Relaxed point defects in Th2Se5 (Pbcn)

Each is one defect in a periodic cell, named by the atoms that it adds and removes. Nearby atoms may have rearranged, and its site needn't be the most stable one. Unless it was free, the lattice is the bulk crystal's, which may come from another functional.

As in place of one Se atom (AsSe39Th16, charge +1), relaxed in r2SCAN:
56
Lattice="-8.0277 0 -8.0397 -8.0277 0 8.0397 -8.0277 10.7237 0" pbc="T T T"
Se -8.999 1.123 -7.015
Se -12.032 2.687 -6
Se -8.778 4.248 -5.204
Se -7.045 1.126 -5.06
Se -13.001 6.501 -5.052
Th -9.956 1.638 -4.072
Th -13.958 3.846 -4.007
Th -10.004 6.867 -4.039
Th -14.071 9.154 -4.021
Se -13.008 1.123 -2.974
Se -15.109 6.509 -2.986
Se -17.079 9.622 -3.034
Se -4.966 1.102 -2.945
Se -11.031 4.244 -2.936
Se -8.021 2.663 -1.975
Se -12.051 8.042 -2.011
Se -15.896 2.911 -1.8
Se -12.928 4.276 -1.081
Se -15.137 9.636 -1.08
Se -11.038 1.13 -1.039
Se -2.987 1.125 -1.004
Se -5.024 4.218 -0.994
Se -17.108 6.532 -1.034
Se -9.017 6.474 -1.003
Th -14.09 7.018 -0.072
Th -13.912 1.419 -0.011
Th -6.029 1.551 0.046
Th -18.168 3.822 0.033
Th -6.066 6.948 -0.009
Th -10.06 9.131 0.026
Th -18.082 9.173 -0.004
Th -9.991 3.778 0.052
As -15.132 4.064 0.381
Se -19.113 6.514 1.038
Se -8.987 1.132 1.109
Se -7.066 4.23 1.088
Se -11.09 6.465 1.059
Se -21.016 9.541 1.066
Se -13.022 9.622 1.061
Se -12.078 2.718 2.015
Se -8.037 8.036 2.011
Se -16.067 8.063 1.987
Se -13.129 6.384 2.922
Se -19.073 9.57 3.023
Se -11.059 9.612 3.011
Se -7.053 1.165 3.143
Se -8.985 4.212 3.052
Th -10.123 1.562 3.983
Th -10.067 6.94 4.013
Th -14.069 9.118 4.012
Th -14.018 3.743 4.171
Se -17.087 9.594 5.01
Se -11.045 4.222 5.07
Se -15.11 6.465 5.05
Se -12.081 8.029 6.01
Se -15.138 9.584 6.949

As in place of one Se atom (AsSe39Th16, charge +3), relaxed in r2SCAN:
56
Lattice="-8.0277 0 -8.0397 -8.0277 0 8.0397 -8.0277 10.7237 0" pbc="T T T"
Se -9.01 1.342 -6.996
Se -9.027 4.261 -4.99
Se -13.053 6.488 -4.998
Se -6.948 1.175 -4.93
Th -9.945 1.566 -3.997
Th -13.992 3.77 -4.032
Th -10.014 6.972 -4.018
Th -14.081 9.146 -4.017
Se -12.914 1.081 -3.055
Se -15.039 6.456 -2.997
Se -17.033 9.56 -3.049
Se -5.015 1.12 -2.947
Se -11.064 4.268 -2.944
Se -15.905 2.592 -1.963
Se -12.035 8.079 -2.005
Se -8.042 2.686 -1.949
Se -3.136 1.154 -1.096
Se -12.873 4.219 -1.129
Se -15.121 9.606 -1.068
Se -10.851 1.081 -0.999
Se -5.227 4.255 -0.95
Se -16.944 6.391 -0.988
Se -9.011 6.502 -1.029
Th -13.654 1.303 -0.163
Th -18.489 3.915 -0.02
Th -6.065 7.012 0.005
Th -14.003 7.065 -0.044
Th -18.021 9.062 -0.009
Th -10.021 9.16 -0.044
Th -6.095 1.531 0.069
Th -9.98 3.804 0.079
As -15.702 3.31 0.359
Se -11.057 6.504 1.016
Se -8.982 1.1 1.117
Se -7.112 4.269 1.1
Se -19.157 6.535 1.107
Se -20.952 9.534 1.111
Se -12.976 9.633 1.064
Se -4.076 2.643 2.041
Se -12.091 2.752 1.995
Se -16.035 8.034 1.991
Se -8.028 8.069 1.987
Se -13.109 6.411 2.89
Se -10.972 9.619 2.935
Se -7.122 1.123 3.038
Se -8.946 4.233 3.001
Se -19.047 9.615 3.044
Th -10.141 1.631 4.009
Th -10.039 6.919 3.997
Th -14.045 9.13 4.003
Th -14.048 3.824 4.2
Se -17.084 9.652 4.999
Se -11.112 4.27 5.06
Se -15.115 6.523 5.054
Se -12.027 8.02 6.002
Se -15.118 9.6 6.948

As in place of one Se atom (AsSe39Th16, charge +2, atomic moments summing to 0.7 μB), loosely relaxed in r2SCAN:
56
Lattice="-8.0277 0 -8.0397 -8.0277 0 8.0397 -8.0277 10.7237 0" pbc="T T T"
Se -8.897 1.011 -6.809
As -6.78 0.75 -5.425
Se -12.97 6.483 -5.123
Se -9.05 4.163 -4.996
Th -14.075 3.845 -4.105
Th -10.003 6.94 -4.052
Th -10.217 1.513 -3.929
Th -14.065 8.949 -3.881
Se -4.941 1.074 -3.071
Se -13.091 1.161 -3.069
Se -11.012 4.252 -3.048
Se -17.005 9.594 -2.999
Se -15.159 6.411 -2.888
Se -7.97 2.557 -2.148
Se -12.01 7.972 -1.986
Se -20.11 8.185 -1.886
Se -12.907 4.315 -1.162
Se -3.07 1.094 -1.069
Se -11.04 1.119 -0.994
Se -4.995 4.255 -1.046
Se -17.085 6.457 -0.963
Se -8.986 6.485 -1.047
Se -15.011 9.558 -0.985
Th -13.961 1.762 -0.182
Th -5.986 1.571 -0.048
Th -18.027 3.744 0.044
Th -9.971 3.802 -0.024
Th -14.02 6.868 0.047
Th -6.083 6.986 -0.007
Th -10.062 9.092 0.041
Th -17.889 9.186 -0.021
Se -7.008 4.246 0.932
Se -8.932 1.151 1.044
Se -19.032 6.525 0.977
Se -13.007 9.58 1.046
Se -15.087 4.223 1.063
Se -11.08 6.459 1.071
Se -21.367 9.952 1.282
Se -4.001 2.649 1.971
Se -11.996 2.772 1.969
Se -8.059 7.942 2.046
Se -16.009 8.021 2.021
Se -7.067 1.137 2.928
Se -8.973 4.259 2.947
Se -13.003 6.479 3.044
Se -18.988 9.609 3.015
Se -11.106 9.557 2.986
Th -10.018 1.631 3.974
Th -13.994 3.802 3.984
Th -14.051 9.144 4.021
Th -10.06 6.914 4.06
Se -17.004 9.621 5.036
Se -11.089 4.236 5.086
Se -15.046 6.477 5.051
Se -8.05 2.722 6.008
Se -15.229 9.679 6.953

As in place of one Se atom (AsSe39Th16, atomic moments summing to 0.7 μB), loosely relaxed in r2SCAN:
56
Lattice="-8.0277 0 -8.0397 -8.0277 0 8.0397 -8.0277 10.7237 0" pbc="T T T"
Se -9.014 1.102 -7.001
Se -12.018 2.707 -6.022
Se -8.862 4.257 -5.178
Se -13.005 6.475 -5.058
Se -7.051 1.103 -5.036
Th -10.021 1.589 -4.029
Th -14.058 3.786 -4.032
Th -10.035 6.937 -4.025
Th -14.052 9.136 -4.024
Se -13.015 1.139 -2.982
Se -4.982 1.113 -2.978
Se -15.086 6.491 -2.984
Se -17.045 9.615 -3
Se -11.123 4.249 -2.938
Se -8.033 2.702 -2.027
Se -12.048 8.037 -2.011
Se -4.978 4.237 -1.052
Se -15.097 9.624 -1.054
Se -11.068 1.135 -1.031
Se -3.035 1.112 -1.029
Se -17.052 6.508 -1.039
Se -9.009 6.477 -1.036
Se -13.07 4.246 -0.941
Th -14.077 1.533 0.035
Th -6.006 1.588 -0.007
Th -18.012 3.776 -0.033
Th -10.02 3.783 0.024
Th -6.029 6.937 -0.012
Th -14.091 6.983 0.013
Th -10.049 9.137 0.004
Th -18.08 9.16 -0.003
Se -8.995 1.13 1.033
As -15.121 4.237 1.007
Se -7.047 4.242 1.028
Se -19.087 6.485 1.025
Se -11.076 6.495 1.045
Se -21.042 9.588 1.037
Se -13.017 9.623 1.032
Se -12.025 2.648 2.014
Se -8.027 8.038 2.006
Se -16.068 8.075 2.011
Se -7.04 1.126 2.991
Se -9.006 4.241 2.99
Se -13.024 6.493 2.984
Se -19.086 9.591 2.999
Se -11.063 9.609 2.993
Th -10.02 1.574 4.018
Th -14 3.767 3.995
Th -10.041 6.953 4.019
Th -14.051 9.154 4.019
Se -11.055 4.245 5.038
Se -15.078 6.484 5.035
Se -17.045 9.594 5.041
Se -8.018 2.662 6.017
Se -12.051 8.048 6.026
Se -15.102 9.583 6.985

As in place of one Se atom (AsSe79Th32, charge -1), relaxed in r2SCAN:
112
Lattice="-8.0277 10.7237 8.0397 -8.0277 10.7237 -8.0397 -8.0277 -10.7237 8.0397" pbc="T T T"
Se -9.019 11.831 -7.001
Se -11.043 9.602 -5.018
Th -10.041 6.898 -4.007
Th -10.023 12.371 -4.031
Se -11.066 4.238 -2.988
Se -7.057 6.479 -2.986
Se -9.032 9.603 -3.005
Se -13.01 11.855 -2.973
Se -8.029 2.696 -2.012
Se -12.047 8.033 -2.004
Se -5.002 4.238 -1.033
Se -9.012 6.483 -1.022
Se -11.081 11.854 -1.039
Se -13.147 4.217 -0.9
Se -13.119 14.958 -0.933
Th -14.096 1.564 0.047
Th -6.023 1.582 0.013
Th -10.084 3.788 -0.027
Th -14.08 6.932 0.023
Th -6.027 6.947 -0.005
Th -10.045 9.15 -0.007
Th -14.067 12.28 0.019
Th -14.055 17.684 -0.001
Se -13.015 -1.131 1.043
Se -9.012 1.137 1.016
As -15.086 4.248 1.038
Se -7.063 4.244 1.034
Se -11.068 6.491 1.039
Se -13.018 9.604 1.04
Se -17.041 11.856 1.027
Se -9.015 11.859 1.02
Se -15.079 14.964 1.031
Se -4.977 -1.123 1.052
Se -8.026 -2.677 2.008
Se -12.026 2.659 2.018
Se -4.004 2.71 2.013
Se -16.065 8.046 2.019
Se -8.026 8.047 2.008
Se -12.044 13.401 2.015
Se -16.06 18.753 2.014
Se -16.91 4.246 2.867
Se -16.945 14.974 2.902
Se -11.055 -1.127 2.997
Se -15.086 1.106 3.004
Se -7.038 1.136 2.999
Se -8.993 4.245 2.986
Se -12.999 6.498 2.999
Se -4.984 6.484 2.983
Se -11.056 9.604 2.998
Se -15.074 11.856 2.998
Se -13.015 17.203 2.986
Th -10.031 -3.789 4.022
Th -14.056 -1.584 4.021
Th -6.009 -1.574 4.023
Th -10.024 1.585 4.013
Th -14.037 3.783 3.962
Th -5.999 3.792 4.049
Th -18.056 6.881 4.02
Th -10.03 6.936 4.022
Th -14.055 9.145 4.021
Th -10.026 12.309 4.009
Th -18.053 12.353 4.011
Th -14.028 14.504 4.041
Se -11.063 -6.486 5.041
Se -7.053 -4.233 5.046
Se -9.007 -1.118 5.048
Se -7.044 6.489 5.045
Se -17.053 9.592 5.033
Se -9.007 9.598 5.047
Se -13.023 1.122 5.057
Se -19.111 4.238 5.07
Se -11.055 4.238 5.05
Se -15.071 6.481 5.052
Se -21.03 11.845 5.065
Se -13.008 11.839 5.065
Se -12.049 -2.679 6.03
Se -16.059 2.71 6.02
Se -8.033 2.679 6.031
Se -20.07 8.035 6.03
Se -12.042 8.045 6.037
Se -9.021 -4.224 6.995
Se -15.108 -1.12 6.987
Se -7.068 -1.118 7.001
Se -11.079 1.115 6.999
Se -13.016 4.238 7.02
Se -17.034 6.486 7.008
Se -9.008 6.481 7.012
Se -15.1 9.606 6.988
Se -19.107 11.846 6.994
Se -11.071 11.845 7.013
Th -9.977 -6.94 8.026
Th -14.062 1.583 8.043
Th -18.091 3.792 8.018
Th -10.055 3.78 8.019
Th -14.052 6.947 8.037
Th -18.063 9.152 8.032
Th -10.043 -1.579 8.052
Th -10.044 9.14 8.054
Se -11.072 -4.245 9.07
Se -13.005 -1.119 9.084
Se -15.083 4.245 9.081
Se -19.094 6.486 9.07
Se -11.075 6.477 9.084
Se -12.038 2.694 10.051
Se -15.062 1.137 11.036
Se -17.028 4.245 11.018
Se -13.021 6.481 11.03
Se -11.041 -1.133 11.055
Th -14.035 -1.571 12.052
Th -14.02 3.787 12.11
Se -16.062 2.66 14.053
Se -15.098 -1.13 15.037

One Se vacancy (Se39Th16), relaxed in r2SCAN:
55
Lattice="-8.0277 0 -8.0397 -8.0277 0 8.0397 -8.0277 10.7237 0" pbc="T T T"
Se -8.515 1.068 -6.524
Se -12.969 6.44 -5.108
Se -9.011 4.222 -5.003
Th -14.12 3.799 -4.098
Th -10.162 1.598 -3.963
Th -10.034 6.941 -4.005
Th -14.018 9.044 -3.996
Se -5.326 1.126 -3.329
Se -13.087 1.151 -3.059
Se -16.983 9.65 -3.052
Se -11.107 4.266 -2.963
Se -15.128 6.452 -2.943
Se -8.046 2.683 -2.068
Se -20.07 8.074 -2.012
Se -12.03 8.062 -2.003
Se -4.956 4.235 -1.091
Se -12.99 4.27 -1.072
Se -15.098 9.581 -1.052
Se -11.026 1.121 -1.001
Se -3.036 1.125 -1.039
Se -17.081 6.436 -0.971
Se -9.049 6.534 -0.978
Th -5.967 1.546 -0.16
Th -13.99 1.594 -0.131
Th -10.004 3.785 0.022
Th -14.042 6.949 0.001
Th -6.025 6.932 -0.003
Th -18.068 9.143 0.007
Th -17.929 3.585 0.122
Th -9.965 9.32 0.072
Se -15.021 4.227 1.013
Se -7.025 4.203 0.954
Se -19.039 6.435 0.985
Se -11.014 6.541 0.992
Se -13.02 9.618 1.028
Se -8.983 1.111 1.055
Se -21.114 9.644 1.071
Se -4.016 2.635 1.981
Se -12.088 2.675 1.987
Se -16.052 8.04 2.012
Se -8.004 7.983 2.029
Se -7.127 1.116 2.914
Se -9.073 4.201 3.004
Se -12.97 6.514 2.953
Se -19.095 9.577 2.973
Se -11.046 9.619 2.987
Th -14.044 3.872 4.016
Th -10.03 6.938 4.018
Th -14.067 9.146 3.995
Th -10.171 1.546 4.064
Se -17.019 9.612 5.048
Se -11.11 4.24 5.072
Se -15.11 6.522 5.096
Se -8.047 2.641 6.021
Se -15.081 9.615 7.011

One Se vacancy (Se39Th16, charge +2), loosely relaxed in r2SCAN:
55
Lattice="-8.0277 0 -8.0397 -8.0277 0 8.0397 -8.0277 10.7237 0" pbc="T T T"
Se -8.985 1.185 -7.027
Se -7.03 1.179 -5.06
Se -8.95 4.25 -5.105
Se -13.022 6.489 -5.053
Th -9.991 1.567 -4.06
Th -10.007 6.984 -4.053
Th -14.086 3.783 -4.048
Th -14.065 9.159 -4.047
Se -13.02 1.123 -3.016
Se -4.99 1.115 -2.975
Se -11.076 4.273 -2.974
Se -15.073 6.489 -2.987
Se -17.061 9.58 -3.039
Se -8.047 2.657 -1.98
Se -12.031 8.085 -2.025
Se -15.999 2.787 -1.887
Se -12.868 4.267 -1.2
Se -15.129 9.614 -1.089
Se -11.038 1.115 -1.024
Se -3.054 1.111 -1.041
Se -5.059 4.218 -0.968
Se -9.012 6.489 -1.024
Se -16.95 6.398 -0.927
Th -13.961 1.474 -0.089
Th -14.002 7.089 -0.056
Th -6.057 1.529 0.035
Th -18.235 3.775 -0.016
Th -10.001 3.779 0.042
Th -6.04 6.952 0.008
Th -18.068 9.12 -0.012
Th -10.019 9.165 0.007
Se -11.069 6.486 1.018
Se -21.024 9.6 1.017
Se -9.029 1.116 1.078
Se -7.078 4.232 1.053
Se -19.095 6.488 1.062
Se -12.971 9.622 1.068
Se -4.041 2.655 2.027
Se -12.169 2.79 1.951
Se -8.026 8.039 2.001
Se -16.037 8.076 1.988
Se -13.118 6.398 2.9
Se -7.09 1.112 3.012
Se -8.999 4.219 2.976
Se -19.09 9.622 2.988
Se -11.022 9.579 3.009
Th -10.058 1.593 4.046
Th -10.035 6.9 4.007
Th -14.038 9.12 4.012
Th -14.035 3.782 4.192
Se -17.031 9.629 5.048
Se -11.081 4.242 5.064
Se -15.111 6.493 5.056
Se -12.032 7.98 6.014
Se -15.074 9.596 6.974

One Se vacancy (Se39Th16, charge -2), loosely relaxed in r2SCAN:
55
Lattice="-8.0277 0 -8.0397 -8.0277 0 8.0397 -8.0277 10.7237 0" pbc="T T T"
Se -8.975 1.082 -7
Se -16.038 8.074 -5.993
Se -9.085 4.147 -5.084
Se -7.042 1.128 -5.03
Se -13.033 6.49 -5.049
Th -10.042 1.538 -4.003
Th -14.052 3.784 -4.013
Th -10.12 6.89 -3.985
Th -14.081 9.133 -3.981
Se -13.024 1.106 -2.99
Se -5.036 1.142 -3.011
Se -11.091 4.21 -2.991
Se -17.025 9.583 -2.98
Se -15.121 6.48 -2.913
Se -8.032 2.694 -2.018
Se -20.073 8.028 -1.985
Se -12.062 8.046 -2.007
Se -3.039 1.079 -1.045
Se -11.044 1.153 -1.011
Se -13.028 4.221 -1.026
Se -5.035 4.285 -1.033
Se -8.747 6.458 -0.989
Se -16.943 6.496 -0.896
Se -15.103 9.563 -0.872
Th -9.974 9.028 -0.051
Th -14.04 1.572 0.018
Th -6.024 1.583 -0.028
Th -18.059 3.749 0.018
Th -10.005 3.929 -0.005
Th -18.047 9.175 -0.042
Th -13.995 6.907 0.089
Th -6.011 6.973 0.075
Se -11.094 6.523 0.909
Se -9.014 1.164 1.028
Se -15.088 4.242 1.049
Se -7.01 4.24 1.042
Se -18.969 6.519 1.032
Se -13.06 9.587 1.038
Se -20.994 9.63 1.08
Se -4.03 2.646 1.996
Se -12.04 2.714 2.022
Se -11.099 9.607 2.919
Se -7.067 1.11 2.98
Se -8.987 4.246 2.987
Se -19.008 9.589 2.975
Se -12.887 6.51 3.121
Th -10.046 1.615 4.019
Th -14.081 3.926 3.998
Th -10.079 6.941 3.952
Th -14.031 9.053 4.017
Se -15.393 6.551 4.494
Se -17.037 9.584 4.935
Se -11.053 4.257 5.106
Se -8.027 2.673 6.036
Se -15.077 9.586 6.956

One Se vacancy (Se39Th16, charge -1, atomic moments summing to 0.8 μB), relaxed in r2SCAN:
55
Lattice="-8.0277 0 -8.0397 -8.0277 0 8.0397 -8.0277 10.7237 0" pbc="T T T"
Se -9.045 1.041 -6.994
Se -12.019 2.688 -5.974
Se -7.088 1.043 -5.05
Se -8.969 4.242 -4.915
Se -13.07 6.49 -4.924
Th -14.054 3.744 -3.968
Th -10.149 6.941 -4.03
Th -10.049 1.523 -3.932
Th -14.133 9.126 -3.871
Se -17.098 9.522 -2.98
Se -4.924 1.052 -2.886
Se -12.994 1.163 -2.923
Se -11.023 4.241 -2.933
Se -15.16 6.446 -2.832
Se -7.985 2.573 -1.98
Se -16.037 2.656 -1.961
Se -20.103 8.017 -1.94
Se -12.027 7.972 -1.932
Se -8.497 6.412 -1.475
Se -11.001 1.133 -0.979
Se -12.972 4.238 -1.009
Se -5.043 4.249 -1.005
Se -16.995 6.455 -0.99
Se -2.969 1.044 -0.916
Se -15.017 9.523 -0.886
Th -9.881 8.931 -0.088
Th -13.967 1.562 0.005
Th -9.936 3.863 -0.025
Th -18.003 9.193 0.019
Th -6.021 1.526 0.081
Th -18.032 3.743 0.06
Th -13.971 6.866 0.231
Th -5.924 6.956 0.186
Se -7.011 4.247 1.04
Se -19.015 6.481 1.029
Se -9.005 1.199 1.061
Se -15.075 4.181 1.093
Se -11.034 6.452 1.077
Se -12.945 9.567 1.148
Se -20.976 9.624 1.153
Se -12.011 2.671 2.046
Se -16.055 8.02 2.113
Se -8.032 7.978 2.062
Se -7.024 1.104 3
Se -8.961 4.244 3.02
Se -19.115 9.615 2.992
Se -11.12 9.568 2.995
Se -13.338 6.459 3.378
Th -9.971 1.573 4.02
Th -14.007 3.638 4.038
Th -10.19 6.866 4.015
Th -14.065 9.238 4.101
Se -17.056 9.578 5.029
Se -11.073 4.189 5.134
Se -14.99 9.571 7.087

One Se vacancy (Se39Th16, charge +1, atomic moments summing to 0.6 μB), relaxed in r2SCAN:
55
Lattice="-8.0277 0 -8.0397 -8.0277 0 8.0397 -8.0277 10.7237 0" pbc="T T T"
Se -8.672 1.084 -6.685
Se -12.963 6.452 -5.106
Se -8.993 4.21 -5.02
Th -14.099 3.821 -4.079
Th -10.17 1.59 -3.99
Th -10.022 6.933 -4.021
Th -14.012 9.012 -3.991
Se -5.103 1.119 -3.097
Se -13.082 1.152 -3.057
Se -16.962 9.664 -3.07
Se -11.092 4.262 -2.979
Se -15.129 6.46 -2.94
Se -8.015 2.645 -2.101
Se -12.029 8.035 -2.003
Se -20.064 8.092 -2.006
Se -3.083 1.101 -1.088
Se -4.97 4.234 -1.052
Se -13.007 4.256 -1.065
Se -11.053 1.115 -1.025
Se -17.078 6.46 -0.973
Se -9.031 6.504 -1.004
Se -15.086 9.588 -1.05
Th -14.012 1.585 -0.143
Th -6.024 1.566 -0.063
Th -10.03 3.777 -0.006
Th -14.059 6.938 0.008
Th -6.017 6.951 -0.007
Th -18.066 9.157 0.009
Th -17.97 3.675 0.082
Th -9.985 9.222 0.054
Se -8.99 1.121 1.042
Se -15.038 4.215 1.025
Se -7.054 4.235 0.975
Se -19.042 6.46 0.994
Se -11.039 6.51 1.007
Se -13.024 9.608 1.023
Se -21.128 9.663 1.091
Se -12.124 2.636 2.013
Se -4.02 2.662 1.977
Se -16.051 8.046 2.012
Se -8.008 7.986 2.026
Se -7.099 1.128 2.937
Se -9.049 4.231 2.97
Se -12.979 6.501 2.971
Se -19.092 9.586 2.987
Se -11.056 9.606 2.971
Th -10.076 1.57 4.001
Th -10.036 6.951 4.026
Th -14.064 9.14 3.998
Th -14.006 3.887 4.05
Se -17.027 9.607 5.044
Se -11.072 4.239 5.057
Se -15.088 6.505 5.087
Se -8.052 2.665 6.014
Se -15.1 9.604 7.002

One Se vacancy (Se39Th16, charge +1, atomic moments summing to 0.6 μB), relaxed in HSE06:
55
Lattice="-8.0277 0 -8.0397 -8.0277 0 8.0397 -8.0277 10.7237 0" pbc="T T T"
Se -8.686 1.09 -6.705
Se -12.957 6.451 -5.114
Se -9.002 4.204 -5.011
Th -14.102 3.818 -4.082
Th -10.185 1.592 -3.988
Th -10.028 6.937 -4.018
Th -14.009 8.999 -3.984
Se -5.081 1.131 -3.076
Se -13.093 1.154 -3.069
Se -16.975 9.648 -3.062
Se -11.099 4.26 -2.97
Se -15.135 6.457 -2.932
Se -8.017 2.649 -2.097
Se -12.026 8.031 -2.001
Se -20.066 8.085 -2.008
Se -3.091 1.108 -1.097
Se -4.964 4.237 -1.059
Se -12.998 4.257 -1.071
Se -11.044 1.13 -1.022
Se -17.088 6.469 -0.964
Se -9.041 6.519 -0.998
Se -15.088 9.586 -1.047
Th -14.005 1.584 -0.158
Th -6.014 1.571 -0.068
Th -10.027 3.778 -0.004
Th -14.056 6.942 0.003
Th -6.022 6.949 -0.006
Th -18.069 9.162 0.013
Th -17.958 3.665 0.092
Th -9.99 9.222 0.054
Se -8.981 1.132 1.049
Se -15.025 4.205 1.016
Se -7.045 4.22 0.969
Se -19.033 6.461 0.983
Se -11.032 6.519 0.998
Se -13.028 9.602 1.029
Se -21.123 9.641 1.083
Se -12.119 2.642 2.013
Se -4.023 2.665 1.975
Se -16.05 8.047 2.013
Se -8.005 7.988 2.028
Se -7.106 1.135 2.928
Se -9.057 4.22 2.977
Se -12.974 6.506 2.964
Se -19.088 9.581 2.987
Se -11.053 9.601 2.971
Th -10.079 1.574 4.009
Th -10.036 6.951 4.023
Th -14.066 9.135 3.999
Th -14.004 3.892 4.054
Se -17.026 9.601 5.044
Se -11.079 4.239 5.064
Se -15.095 6.509 5.092
Se -8.052 2.665 6.01
Se -15.104 9.6 7.005

One Se vacancy (Se39Th16), relaxed in HSE06:
55
Lattice="-8.0277 0 -8.0397 -8.0277 0 8.0397 -8.0277 10.7237 0" pbc="T T T"
Se -8.518 1.078 -6.53
Se -16.029 7.982 -6.005
Se -12.959 6.443 -5.118
Se -9.035 4.21 -4.97
Th -14.152 3.805 -4.132
Th -10.037 6.946 -4.003
Th -14.018 9.026 -3.992
Th -10.19 1.598 -3.946
Se -5.3 1.131 -3.307
Se -13.118 1.168 -3.089
Se -16.995 9.64 -3.055
Se -11.133 4.266 -2.934
Se -15.143 6.453 -2.93
Se -8.043 2.675 -2.073
Se -20.076 8.069 -2.012
Se -12.029 8.063 -2.003
Se -4.937 4.245 -1.131
Se -12.962 4.267 -1.103
Se -15.104 9.578 -1.062
Se -11.003 1.135 -0.977
Se -3.018 1.139 -1.027
Se -17.099 6.441 -0.953
Se -9.067 6.543 -0.96
Th -5.936 1.549 -0.193
Th -13.966 1.591 -0.158
Th -9.976 3.772 0.049
Th -6.026 6.931 -0.007
Th -14.042 6.956 -0.004
Th -18.071 9.152 0.009
Th -9.956 9.321 0.084
Th -17.886 3.577 0.165
Se -7.001 4.187 0.918
Se -14.985 4.216 0.982
Se -19.025 6.442 0.97
Se -11 6.55 0.976
Se -13.016 9.618 1.028
Se -8.949 1.11 1.086
Se -21.116 9.632 1.06
Se -4.019 2.639 1.979
Se -12.09 2.67 1.989
Se -16.053 8.045 2.01
Se -7.154 1.113 2.89
Se -12.963 6.519 2.938
Se -9.105 4.188 3.028
Se -19.099 9.572 2.968
Se -11.041 9.61 2.995
Th -14.06 3.878 3.997
Th -10.038 6.935 4.022
Th -14.072 9.133 3.993
Th -10.199 1.551 4.089
Se -11.147 4.246 5.093
Se -15.125 6.526 5.108
Se -17.019 9.611 5.051
Se -8.046 2.649 6.017
Se -15.078 9.609 7.014

One Se vacancy (Se39Th16, charge +2), loosely relaxed in HSE06:
55
Lattice="-8.0277 0 -8.0397 -8.0277 0 8.0397 -8.0277 10.7237 0" pbc="T T T"
Se -8.958 1.112 -6.972
Se -16.032 7.997 -6.013
Se -12.956 6.459 -5.11
Se -8.99 4.176 -5.025
Th -14.082 3.838 -4.062
Th -10.214 1.585 -4.01
Th -10.015 6.924 -4.033
Th -13.995 8.969 -3.972
Se -13.096 1.152 -3.072
Se -16.956 9.665 -3.083
Se -11.084 4.25 -2.98
Se -15.131 6.467 -2.934
Se -4.817 1.112 -2.806
Se -7.972 2.592 -2.137
Se -12.022 7.994 -1.998
Se -20.059 8.105 -2.003
Se -11.073 1.132 -1.05
Se -3.069 1.089 -1.076
Se -13.006 4.243 -1.058
Se -4.981 4.238 -1.01
Se -17.077 6.51 -0.976
Se -9.011 6.468 -1.031
Se -15.073 9.594 -1.041
Th -14.03 1.578 -0.189
Th -6.056 1.588 0.02
Th -18.003 3.783 0.047
Th -10.054 3.772 -0.035
Th -14.071 6.926 0.012
Th -6.017 6.966 -0.007
Th -10.008 9.101 0.035
Th -18.068 9.188 0.015
Se -8.985 1.154 1.045
Se -15.043 4.18 1.029
Se -7.084 4.247 0.998
Se -19.046 6.504 0.994
Se -11.063 6.467 1.026
Se -13.032 9.59 1.021
Se -21.142 9.659 1.098
Se -4.043 2.713 1.984
Se -16.051 8.051 2.012
Se -12.165 2.588 2.055
Se -9.035 4.245 2.938
Se -11.064 9.591 2.95
Se -7.076 1.141 2.955
Se -12.989 6.497 2.986
Se -19.085 9.591 3.004
Th -9.998 1.589 3.967
Th -10.038 6.968 4.028
Th -14.062 9.128 4.002
Th -13.95 3.909 4.109
Se -11.031 4.241 5.047
Se -17.033 9.591 5.043
Se -15.07 6.5 5.075
Se -8.047 2.709 5.99
Se -15.119 9.589 6.993

Br in place of one Se atom (BrSe39Th16, charge -1), relaxed in r2SCAN:
56
Lattice="-8.0277 0 -8.0397 -8.0277 0 8.0397 -8.0277 10.7237 0" pbc="T T T"
Se -8.677 1.062 -7.274
Se -12.035 2.657 -6.001
Se -16.044 8.058 -5.998
Se -12.993 6.503 -5.068
Se -9.02 4.174 -5.015
Br -7.397 1.03 -4.667
Th -14.099 3.846 -4.099
Th -10.031 6.924 -4.004
Th -14.022 9.16 -3.961
Th -10.188 1.59 -3.866
Se -13.119 1.148 -3.071
Se -4.908 1.129 -3.124
Se -11.115 4.28 -2.951
Se -15.117 6.5 -2.953
Se -17.107 9.556 -2.92
Se -12.036 8.043 -1.994
Se -8.061 2.746 -1.931
Se -4.957 4.248 -1.065
Se -11.034 1.134 -0.975
Se -12.995 4.271 -1.04
Se -17.061 6.447 -0.967
Se -9.018 6.507 -0.989
Se -15.098 9.595 -1.027
Se -3.12 1.151 -0.89
Th -14.014 1.582 -0.182
Th -5.954 1.565 -0.075
Th -14.054 6.937 0.017
Th -6.025 6.932 0.024
Th -18.092 9.131 0.023
Th -9.991 9.289 0.001
Th -17.968 3.614 0.064
Th -10.02 3.808 0.077
Se -15.031 4.201 1.031
Se -7.014 4.231 1.008
Se -19.056 6.45 1.026
Se -11.043 6.532 1.035
Se -21.087 9.641 1.047
Se -13.024 9.595 1.05
Se -8.966 1.108 1.106
Se -12.094 2.632 2.001
Se -16.06 8.032 2.023
Se -7.107 1.109 2.932
Se -9.076 4.223 3.004
Se -13.015 6.454 2.984
Se -19.095 9.575 2.989
Se -11.057 9.628 3.01
Th -14.055 3.716 4.04
Th -10.045 6.932 4.024
Th -14.054 9.102 4.014
Th -10.11 1.559 4.095
Se -11.112 4.247 5.083
Se -15.099 6.455 5.065
Se -17.019 9.598 5.056
Se -8.015 2.762 5.939
Se -12.053 8.017 6.042
Se -15.02 9.543 6.956
